Relaxed structures: I4/mmm Ca4P2O(001) on Fm-3m KCl(100)

1 cell of Ca4P2O(001) on 1 of KCl(100), with [100] along [011]; the film is strained by −1.6% and −1.6% in the plane and +0.9% along its normal. The learned potential PET-MAD placed the film on the substrate, for up to three pairs of terminations. DFT then relaxed up to 6 Å on each side of the interface, with the rest of the substrate held and the rest of the film rigid, and the same atoms of each slab alone.

The interface (12 Ca, 6 Cl, 6 K, 3 O and 6 P atoms), relaxed in r2SCAN+rVV10:
33
Lattice="4.4126 0 0 0 4.4126 0 0 0 51.84" pbc="T T F"
Cl 4.41 0.002 6.588
K 2.205 2.208 6.613
K 0.007 0.005 9.706
Cl 2.209 2.209 9.706
Cl 0 0 12.83
K 2.206 2.206 12.83
K 0 0 15.95
Cl 2.206 2.206 15.95
Cl 0.001 0.012 19.076
K 2.208 2.218 19.06
K 0.004 0.026 22.224
Cl 2.211 2.232 22.185
Ca 2.212 2.236 24.995
P 0.006 0.03 25.477
Ca 2.212 0.03 27.546
Ca 0.006 2.236 27.547
O 2.212 2.236 27.511
P 0.006 0.03 29.622
Ca 2.212 2.236 30.181
Ca 0.006 0.03 32.499
P 2.212 2.236 33.059
O 0.006 0.03 35.127
Ca 2.213 0.03 35.128
Ca 0.005 2.236 35.126
P 2.212 2.236 37.195
Ca 0.006 0.03 37.754
Ca 2.212 2.236 40.072
P 0.006 0.03 40.632
Ca 2.212 0.027 42.71
Ca 0.005 2.233 42.711
O 2.212 2.235 42.753
P 0.003 0.027 44.795
Ca 2.211 2.242 45.251

The strained slab of I4/mmm Ca4P2O(001) alone (12 Ca, 3 O and 6 P atoms), relaxed in r2SCAN+rVV10:
21
Lattice="4.4126 0 0 0 4.4126 0 0 0 33.6" pbc="T T F"
Ca 2.214 2.241 6.696
P 0.008 0.034 7.145
Ca 2.214 0.034 9.217
Ca 0.008 2.24 9.215
O 2.215 2.24 9.157
P 0.009 0.034 11.299
Ca 2.215 2.24 11.858
Ca 0.009 0.034 14.176
P 2.215 2.24 14.735
O 0.009 0.034 16.804
Ca 2.216 0.034 16.804
Ca 0.008 2.24 16.803
P 2.215 2.24 18.872
Ca 0.009 0.034 19.431
Ca 2.215 2.24 21.749
P 0.009 0.034 22.308
Ca 2.215 0.031 24.387
Ca 0.008 2.237 24.388
O 2.214 2.239 24.43
P 0.006 0.031 26.472
Ca 2.213 2.246 26.928
